Relaxed structures: F-43m CuCl(110) on Ia-3 Y2O3(110)

4 cells of CuCl(110) on 1 of Y2O3(110), with [1-1-1] along [1-1-1]; the film is strained by −0.7% and −0.7% in the plane and +0.9% along its normal. The learned potential PET-MAD placed the film on the substrate, for up to three pairs of terminations. DFT then relaxed up to 6 Å on each side of the interface, with the rest of the substrate held and the rest of the film rigid, and the same atoms of each slab alone.

The interface (48 Cl, 48 Cu, 60 O and 40 Y atoms), relaxed in r2SCAN+rVV10:
196
Lattice="9.167 0 0 -3.0557 8.6428 0 0 0 53.76" pbc="T T F"
O 0.858 4.26 6.813
O 3.828 2.338 6.877
Y 4.315 0.217 7.002
O 6.652 5.924 7.032
O 2.449 6.985 7.074
Y 1.542 2.227 7.181
Y 4.61 6.529 7.209
O 2.268 0.02 7.421
O -0.659 1.963 7.384
Y -1.24 4.171 7.356
Y 1.724 5.346 8.523
O 5.252 0.819 8.822
O 4.039 5.229 8.8
Y -1.715 7.266 8.833
O 5.252 7.834 8.758
Y 4.409 2.998 8.912
O 2.087 3.108 9.099
O 6.603 3.384 9.054
O -0.465 5.402 9.056
Y 7.477 1.26 9.16
O 2.057 6.441 10.544
O -0.732 8.544 10.469
Y 4.379 6.633 10.59
O -0.462 2.312 10.736
Y 4.58 0.002 10.822
Y -1.515 4.332 10.808
O 6.586 6.342 10.87
Y 1.736 2.026 11.039
O 4.054 2.213 11.04
O 6.852 0.077 11.132
Y -1.329 7.422 12.429
O 6.584 3.242 12.509
O 4.05 5.587 12.517
O -0.473 5.26 12.59
Y 7.838 1.361 12.672
Y 1.726 5.683 12.672
O 0.862 0.806 12.836
O 2.061 3.468 12.755
O 0.861 7.841 12.828
Y 4.385 3.381 12.916
O 3.917 8.638 14.224
Y 7.441 4.462 14.3
O -2.329 6.713 14.306
O 3.783 1.839 14.462
Y 1.528 2.161 14.544
Y 4.583 6.482 14.544
O -0.727 2.482 14.625
O 2.329 6.251 14.782
Y 1.726 8.502 14.787
O 5.25 4.326 14.863
Y 7.838 0.94 16.172
O 0.994 0.853 16.332
O 2.194 3.515 16.251
O -0.862 5.123 16.259
Y 4.385 2.96 16.415
Y -1.726 7.282 16.415
O 0.473 7.704 16.497
O 5.638 1.08 16.579
O 5.117 7.377 16.57
Y 1.329 5.542 16.658
O 8.173 2.119 18.048
Y 1.329 2.301 18.043
O 5.385 4.231 17.967
O 2.583 6.624 18.205
Y 4.583 0 18.286
Y -1.528 4.321 18.286
O 3.529 2.018 18.367
Y 4.782 6.342 18.529
O -2.061 6.524 18.524
O 0.727 4.412 18.605
Y 4.777 3.103 19.934
O 0.997 1.273 20.006
O 0.464 7.567 19.993
O 5.633 0.936 20.088
Y 7.834 1.359 20.147
Y 1.721 5.681 20.162
O 5.111 7.797 20.215
O 6.981 3.519 20.305
O 3.904 5.135 20.297
Y -1.74 7.711 20.379
O 0.867 4.31 21.746
Y 4.37 0.129 21.792
O 3.771 2.359 21.807
O 6.829 6.199 21.941
Y 4.541 6.481 22.03
Y 1.523 2.156 22.053
O 2.29 6.811 22.108
O 8.451 1.839 22.282
Y -1.36 4.187 22.274
O -0.876 8.638 22.362
O 3.924 5.017 23.485
O 6.535 3.218 23.715
Y 1.704 5.232 23.66
O 5.259 0.779 23.784
Y -1.723 7.3 23.838
Y 4.36 2.965 23.903
O 5.258 7.774 23.854
Y 7.383 1.186 24.071
O 2.031 3.022 24.061
O -0.529 5.47 24.056
Cu 4.96 6.221 25.003
Cu 4.197 0.065 25.162
Cu 7.221 4.714 25.201
Cu 1.822 2.9 25.903
Cl 2.425 6.74 25.881
Cl 2.214 0.023 26.038
Cl -0.63 2.221 26.2
Cl 5.275 4.446 26.321
Cl 5.309 1.171 27.427
Cu 1.659 5.242 27.369
Cl -0.663 5.366 27.516
Cl 5.452 7.623 27.688
Cl 2.315 3.173 28.009
Cu 7.52 0.951 28.182
Cu -1.531 7.289 28.271
Cu 4.67 3.048 28.436
Cu -1.667 4.903 29.448
Cu 5.139 0.189 29.453
Cl 2.107 6.494 29.545
Cu 4.206 7.288 29.511
Cl 2.449 0.091 29.722
Cl 8.216 2.465 29.727
Cl 5.264 4.655 29.813
Cu 1.214 1.957 29.88
Cl 5.3 1.143 31.53
Cu 7.606 1.162 31.53
Cl 2.245 3.303 31.53
Cu 4.55 3.323 31.53
Cl -0.811 5.464 31.53
Cu 1.494 5.484 31.53
Cu -1.561 7.644 31.53
Cl 5.3 7.625 31.53
Cl 2.245 0.062 33.43
Cu 4.55 0.082 33.431
Cu 1.494 2.243 33.431
Cl 8.356 2.223 33.43
Cl 5.3 4.384 33.43
Cu 7.606 4.403 33.431
Cl 2.245 6.544 33.43
Cu 4.55 6.564 33.431
Cl 5.3 1.143 35.331
Cu 7.606 1.162 35.331
Cl 2.245 3.303 35.331
Cu 4.55 3.323 35.331
Cl -0.811 5.464 35.331
Cu 1.494 5.484 35.331
Cu -1.561 7.644 35.331
Cl 5.3 7.625 35.331
Cl 2.245 0.062 37.231
Cu 4.55 0.082 37.232
Cu 1.494 2.243 37.232
Cl 8.356 2.223 37.231
Cl 5.3 4.384 37.231
Cu 7.606 4.403 37.232
Cl 2.245 6.544 37.231
Cu 4.55 6.564 37.232
Cl 5.3 1.143 39.132
Cu 7.606 1.162 39.133
Cl 2.245 3.303 39.132
Cu 4.55 3.323 39.133
Cl -0.811 5.464 39.132
Cu 1.494 5.484 39.133
Cu -1.561 7.644 39.133
Cl 5.3 7.625 39.132
Cl 2.245 0.062 41.033
Cu 4.55 0.082 41.033
Cu 1.494 2.243 41.033
Cl 8.356 2.223 41.033
Cl 5.3 4.384 41.033
Cu 7.606 4.403 41.033
Cl 2.245 6.544 41.033
Cu 4.55 6.564 41.033
Cl 5.421 1.318 42.741
Cl 2.365 3.478 42.741
Cl -0.691 5.639 42.741
Cl 5.421 7.8 42.741
Cu 7.666 1.25 43.298
Cu 4.61 3.41 43.298
Cu 1.554 5.571 43.298
Cu -1.501 7.732 43.298
Cl 2.52 0.472 44.77
Cl -0.536 2.632 44.77
Cl 5.575 4.793 44.77
Cl 2.52 6.954 44.77
Cu 5.008 0.758 44.883
Cu 1.952 2.919 44.883
Cu -1.103 5.08 44.883
Cu 5.008 7.24 44.883
Cu 7.471 0.987 45.849
Cu 4.416 3.147 45.849
Cu 1.36 5.308 45.849
Cu -1.696 7.469 45.849
Cl 5.507 1.451 46.931
Cl 2.452 3.612 46.931
Cl -0.604 5.773 46.931
Cl 5.507 7.934 46.931

The strained slab of F-43m CuCl(110) alone (48 Cl and 48 Cu atoms), relaxed in r2SCAN+rVV10:
96
Lattice="9.167 0 0 -3.0557 8.6428 0 0 0 34.56" pbc="T T F"
Cl 2.436 0.377 6.628
Cl -0.618 2.541 6.629
Cl 5.493 4.705 6.628
Cl 2.434 6.859 6.627
Cu 1.355 2.086 7.713
Cu 7.463 4.249 7.713
Cu 4.405 6.414 7.714
Cu 1.353 8.57 7.714
Cu 8.081 1.891 8.692
Cu 5.023 4.053 8.691
Cu 1.97 6.21 8.693
Cu -1.083 8.368 8.693
Cl 5.566 1.566 8.779
Cl 2.511 3.725 8.78
Cl -0.545 5.886 8.783
Cl 5.567 8.049 8.781
Cu 4.612 0.178 10.271
Cu 1.555 2.338 10.272
Cu -1.504 4.498 10.271
Cu 4.612 6.661 10.272
Cl 2.346 0.223 10.837
Cl -0.71 2.383 10.837
Cl 5.399 4.544 10.836
Cl 2.345 6.705 10.837
Cl 5.274 1.125 12.532
Cu 7.579 1.145 12.533
Cl 2.218 3.286 12.532
Cu 4.523 3.306 12.533
Cl -0.838 5.447 12.532
Cu 1.468 5.466 12.533
Cu -1.588 7.627 12.533
Cl 5.274 7.607 12.532
Cl 2.218 0.045 14.433
Cu 4.523 0.065 14.433
Cu 1.468 2.225 14.433
Cl 8.329 2.206 14.433
Cl 5.274 4.367 14.433
Cu 7.579 4.386 14.433
Cl 2.218 6.527 14.433
Cu 4.523 6.547 14.433
Cl 5.274 1.125 16.333
Cu 7.579 1.145 16.334
Cl 2.218 3.286 16.333
Cu 4.523 3.306 16.334
Cl -0.838 5.447 16.333
Cu 1.468 5.466 16.334
Cu -1.588 7.627 16.334
Cl 5.274 7.607 16.333
Cl 2.218 0.045 18.234
Cu 4.523 0.065 18.235
Cu 1.468 2.225 18.235
Cl 8.329 2.206 18.234
Cl 5.274 4.367 18.234
Cu 7.579 4.386 18.235
Cl 2.218 6.527 18.234
Cu 4.523 6.547 18.235
Cl 5.274 1.125 20.135
Cu 7.579 1.145 20.135
Cl 2.218 3.286 20.135
Cu 4.523 3.306 20.135
Cl -0.838 5.447 20.135
Cu 1.468 5.466 20.135
Cu -1.588 7.627 20.135
Cl 5.274 7.607 20.135
Cl 2.218 0.045 22.035
Cu 4.523 0.065 22.036
Cu 1.468 2.225 22.036
Cl 8.329 2.206 22.035
Cl 5.274 4.367 22.035
Cu 7.579 4.386 22.036
Cl 2.218 6.527 22.035
Cu 4.523 6.547 22.036
Cl 5.394 1.301 23.744
Cl 2.338 3.461 23.744
Cl -0.717 5.622 23.744
Cl 5.394 7.783 23.744
Cu 7.639 1.232 24.3
Cu 4.583 3.393 24.3
Cu 1.528 5.554 24.3
Cu -1.528 7.715 24.3
Cl 2.493 0.454 25.773
Cl -0.563 2.615 25.773
Cl 5.549 4.776 25.773
Cl 2.493 6.936 25.773
Cu 4.981 0.741 25.885
Cu 1.926 2.902 25.885
Cu -1.13 5.062 25.885
Cu 4.981 7.223 25.885
Cu 7.445 0.969 26.852
Cu 4.389 3.13 26.852
Cu 1.333 5.291 26.852
Cu -1.722 7.452 26.852
Cl 5.481 1.434 27.933
Cl 2.425 3.595 27.933
Cl -0.631 5.756 27.933
Cl 5.481 7.916 27.933

The interface (48 Cl, 48 Cu, 60 O and 40 Y atoms), relaxed in r2SCAN+rVV10:
196
Lattice="9.167 0 0 -3.0557 8.6428 0 0 0 53.76" pbc="T T F"
O 5.155 0.825 6.88
Y 1.737 5.123 6.927
O 5.423 8.007 6.893
O 3.927 5.138 6.968
Y 4.38 2.929 7.128
O -0.431 5.522 7.09
Y -1.753 7.263 7.142
O 2.05 3.072 7.214
Y 7.308 1.183 7.301
O 6.492 3.27 7.276
Y 4.395 6.605 8.506
O -0.757 8.548 8.506
O 2.039 6.404 8.637
O -0.489 2.272 8.791
Y -1.496 4.283 8.757
Y 1.501 8.625 8.823
O 6.604 6.33 8.912
Y 1.686 2.013 9.109
O 6.793 0.095 9.159
O 4.019 2.173 9.152
O 4.067 5.609 10.549
Y -1.328 7.403 10.522
O 6.594 3.25 10.57
Y 7.82 1.367 10.733
O -0.473 5.261 10.654
O 2.052 3.471 10.819
Y 1.728 5.679 10.753
O 0.85 0.788 10.908
O 0.835 7.836 10.895
Y 4.398 3.394 10.974
O 3.917 8.638 12.283
Y 7.441 4.462 12.359
O -2.329 6.713 12.364
O 3.783 1.839 12.521
Y 1.528 2.161 12.602
Y 4.583 6.482 12.602
O -0.727 2.482 12.684
O 2.329 6.251 12.84
Y 1.726 8.502 12.845
O 5.25 4.326 12.921
Y 7.838 0.94 14.23
O 2.194 3.515 14.309
O -0.862 5.123 14.318
O 0.994 0.853 14.391
Y 4.385 2.96 14.473
Y -1.726 7.282 14.473
O 5.638 1.08 14.637
O 5.117 7.377 14.629
O 0.473 7.704 14.556
Y 1.329 5.542 14.717
O 5.385 4.231 16.025
O 8.173 2.119 16.107
Y 1.329 2.301 16.101
Y 4.583 0 16.345
Y -1.528 4.321 16.345
O 2.583 6.624 16.263
O 3.529 2.018 16.426
Y 4.782 6.342 16.588
O -2.061 6.524 16.582
O 0.727 4.412 16.664
Y 4.782 3.101 17.973
O 5.638 0.939 18.133
O 0.994 1.265 18.06
O 0.473 7.563 18.052
Y 7.838 1.361 18.216
Y 1.726 5.683 18.216
O 5.117 7.789 18.298
O 6.973 3.52 18.371
O 3.917 5.128 18.38
Y -1.726 7.703 18.459
Y 4.381 0.144 19.841
O 0.86 4.318 19.78
O 3.793 2.393 19.855
O 6.837 6.157 20.015
Y 1.531 2.15 20.097
Y 4.587 6.491 20.077
O 2.33 6.807 20.178
O 8.427 1.925 20.32
Y -1.314 4.182 20.316
O -0.871 8.633 20.365
Y 1.749 5.269 21.738
O 5.27 0.825 21.806
O 5.246 7.827 21.838
O 4.071 5.197 21.866
Y 4.399 2.981 21.964
Y -1.719 7.29 21.987
O 2.139 3.085 22.092
O 6.602 3.426 22.093
O -0.459 5.422 22.136
Y 7.497 1.248 22.26
O 2.376 0.078 23.232
O -0.299 2.481 23.454
Y 4.389 6.645 23.547
O 2.106 6.467 23.594
Y -1.455 4.289 23.736
Y 1.492 8.626 23.722
O 6.557 6.224 23.912
Y 1.747 1.953 23.956
O 4.018 2.198 24.049
O 6.801 0.077 24.103
Cu 2.118 6.296 25.701
Cu -2.328 6.678 25.702
Cl 3.955 4.977 25.84
Cu 6.962 0.189 25.938
Cu 4.18 2.336 25.883
Cl 6.688 2.946 25.904
Cl 0.481 0.683 26.022
Cl 0.246 7.51 26.067
Cl 0.749 4.156 27.172
Cu 1.747 1.988 27.327
Cu -1.562 4.458 27.292
Cu 4.052 6.628 27.395
Cu 1.878 8.162 27.47
Cl 6.639 6.418 27.874
Cl 3.909 1.943 27.984
Cl 6.997 0.146 28.129
Cu 1.783 5.689 28.45
Cl 0.919 1.135 29.514
Cl 7.007 3.377 29.471
Cl 3.782 5.409 29.565
Cl 0.812 7.446 29.611
Cu -1.467 7.599 29.562
Cu 4.757 3.358 29.685
Cu 8.141 1.723 30.533
Cl 6.943 0.009 31.459
Cu 1.582 2.151 31.46
Cl 3.887 2.17 31.459
Cu -1.474 4.311 31.46
Cl 0.832 4.331 31.459
Cl -2.224 6.491 31.459
Cu 4.638 6.472 31.46
Cu 1.582 8.633 31.46
Cl 0.832 1.09 33.36
Cu 7.693 1.07 33.361
Cu 4.637 3.231 33.361
Cl 6.943 3.251 33.36
Cu 1.582 5.392 33.361
Cl 3.888 5.411 33.36
Cu -1.474 7.552 33.361
Cl 0.832 7.572 33.36
Cl 6.943 0.009 35.26
Cu 1.582 2.151 35.261
Cl 3.887 2.17 35.26
Cu -1.474 4.311 35.261
Cl 0.832 4.331 35.26
Cl -2.224 6.491 35.26
Cu 4.638 6.472 35.261
Cu 1.582 8.633 35.261
Cl 0.832 1.09 37.161
Cu 7.693 1.07 37.162
Cu 4.637 3.231 37.162
Cl 6.943 3.251 37.161
Cu 1.582 5.392 37.162
Cl 3.888 5.411 37.161
Cu -1.474 7.552 37.162
Cl 0.832 7.572 37.161
Cl 6.943 0.009 39.062
Cu 1.582 2.151 39.062
Cl 3.887 2.17 39.062
Cu -1.474 4.311 39.062
Cl 0.832 4.331 39.062
Cl -2.224 6.491 39.062
Cu 4.638 6.472 39.062
Cu 1.582 8.633 39.062
Cl 0.832 1.09 40.962
Cu 7.693 1.07 40.963
Cu 4.637 3.231 40.963
Cl 6.943 3.251 40.962
Cu 1.582 5.392 40.963
Cl 3.888 5.411 40.962
Cu -1.474 7.552 40.963
Cl 0.832 7.572 40.962
Cl 3.762 1.998 42.671
Cl 0.707 4.159 42.671
Cl 6.818 6.32 42.671
Cl 3.762 8.48 42.671
Cu 1.519 2.065 43.227
Cu 7.631 4.226 43.227
Cu 4.575 6.386 43.227
Cu 1.519 8.547 43.227
Cl 0.538 0.694 44.7
Cl 6.649 2.855 44.7
Cl 3.593 5.015 44.7
Cl 0.538 7.176 44.7
Cu 7.208 0.413 44.812
Cu 4.152 2.574 44.812
Cu 1.097 4.734 44.812
Cu -1.959 6.895 44.812
Cu 4.758 0.175 45.779
Cu 1.703 2.336 45.779
Cu -1.353 4.497 45.779
Cu 4.758 6.657 45.779
Cl 3.665 1.872 46.86
Cl 0.61 4.033 46.86
Cl 6.721 6.193 46.86
Cl 3.665 8.354 46.86
